CuAl2Se3Br (Cm)

This crystal was built from CuAl2Se3I (Cm; itself a constructed crystal) by replacing I by Br.

Our DFT code relaxed the cell in r2SCAN, with our DFT code's soft PAW datasets, plane waves to 500 eV, Gaussian smearing of 0.02 eV. That geometry also served for the hybrid HSE06 (VASP) and LDA+U (VASP; U = 4 eV on Cu d). A copy was also relaxed with PBEsol (our DFT code).

Computing times, on virtual CPUs of a shared AMD EPYC server
Method | k-points | One run
r2SCAN (our DFT code) | 7×7×4 | 96 s on 1 CPU
PBEsol (our DFT code) | 7×7×4 | 62 s on 1 CPU
LDA+U (VASP) | 7×7×4 | not given
TPSS (VASP) | 7×7×4 | not given
B3PW91 (VASP) | 4×4×2 | not given
HSE06 (VASP) | 4×4×2 | not given
One run is the wall time to compute the 7-atom cell from scratch, at fixed geometry with those k-points, plus any analysis of its bands, orbitals and charges, which differs between methods.

The formation energy's elemental references include the Br2 molecule.

The crystal is monoclinic (Cm). Its primitive cell in fractional coordinates:
a, b, c = 6.752, 6.752, 6.933 Å; α, β, γ = 98.17°, 98.17°, 33.3°
Al 0.7403 0.7403 0.2519
Al 0.4916 0.4916 0.5035
Cu 0.9979 0.9979 0.0005
Se 0.5537 0.5537 0.1918
Se 0.3003 0.3003 0.4491
Se 0.0515 0.0515 0.687
Br 0.7988 0.7988 0.9528

Cu has 1 Br at 2.55 and 3 Se at 2.38 to 2.40 Å.

At 0 K, r2SCAN finds no imaginary vibration at the zone centre.

Band gap (eV): r2SCAN gives 1.63, HSE06 gives 2.44, PBEsol gives 1.11, LDA+U gives 1.40
Formation energy (eV/atom): r2SCAN gives −0.924, PBEsol gives −0.753
Volume per atom (Å³): r2SCAN gives 24.52, PBEsol gives 23.92
Mean static permittivity: r2SCAN gives 7.3
Bulk modulus (GPa): PBEsol gives 37
Harmonic-mean electron mass (m_e): r2SCAN gives 0.217, PBEsol gives 0.182, LDA+U gives 0.183
Mean electronic permittivity: r2SCAN gives 5.36, LDA+U gives 5.87
Shear modulus (GPa): PBEsol gives 20

In r2SCAN the gap is nearly direct; the valence edge is mainly Cu d and Se p; the conduction edge is mainly Al s and Se s. rMGGAC in the program VASP has no result, as it failed a test of convergence.